Relaxed point defects in ZnHgIn4Se8 (F-43m)

Each is one defect in a periodic cell, named by the atoms that it adds and removes. Nearby atoms may have rearranged, and its site needn't be the most stable one. Unless it was free, the lattice is the bulk crystal's, which may come from another functional.

One In vacancy (Hg5In19Se40Zn5, net moment 1 μB), relaxed in r2SCAN+rVV10:
69
Lattice="0 -11.2691 0 11.2691 5.6346 5.6346 -5.6346 -5.6346 11.2691" pbc="T T T"
Zn 0.075 -11.215 0.099
Se 1.295 -6.981 1.301
In 1.42 -4.27 1.442
Se 1.504 -1.507 1.494
Hg 2.914 -8.33 2.824
In 4.419 -4.247 3.911
In -1.08 -9.912 4.001
Se -1.489 -7.198 4.157
Se 1.605 -4.263 4.215
Se 4.226 -1.526 4.2
Se 7.059 1.495 4.228
Se -1.273 -12.625 4.27
In 1.455 -1.526 4.274
Se 1.531 -10.031 4.357
In 7.152 -6.96 4.397
Se 4.388 -6.886 4.456
Se 6.927 -4.268 4.672
Zn 0.038 -5.742 5.591
Zn 5.699 -0.029 5.645
Se -1.298 -10.009 6.791
In -1.387 -12.734 6.974
Se 9.716 -4.312 7.046
Se -1.418 -4.222 7.046
In 9.812 -1.637 6.971
Se 1.386 -1.419 6.989
Se 9.967 1.151 7.006
In 1.426 -9.914 7.086
In 4.398 -7.392 7.11
Se 1.581 -7.107 7.076
Se 6.958 -6.799 7.082
Se 4.181 -10.004 7.186
Se 7.026 -1.449 7.171
Se 5.46 -3.998 7.739
Hg 3.114 -2.955 8.315
Hg 8.339 2.706 8.285
Hg -2.736 -8.568 8.457
Se 6.699 -4.167 9.749
Se -4.111 -15.444 9.837
In -4.253 -12.691 9.825
Se -1.451 -12.713 9.753
Se 1.419 -9.8 9.818
Se 4.127 -7.13 9.834
In 1.382 -6.998 9.812
In -1.335 -4.17 9.807
Se -1.312 -6.909 9.941
Se 1.386 -4.28 9.936
In 6.977 -1.339 9.911
Se -4.348 -9.982 9.984
In 4.165 -9.874 10.03
Se 6.92 1.345 10.046
Se 4.252 -1.261 10.118
Zn 0.077 -11.375 11.229
Zn 5.479 -5.687 11.361
Se -1.431 -9.832 12.568
Se 1.306 -6.906 12.555
Se -1.274 -4.29 12.557
Se 6.969 -1.347 12.625
Se 4.333 -9.929 12.723
Se 7.098 -7.087 12.708
In -1.398 -7.01 12.678
In 1.428 -4.157 12.705
In 7.083 1.388 12.747
Se 1.459 -12.687 12.842
Se 4.149 -4.179 12.821
In 4.241 -1.386 12.809
Hg 2.506 -8.612 14.117
Se 4.235 -1.496 15.547
Se 4.283 -7.015 15.557
In 4.16 -4.301 15.568
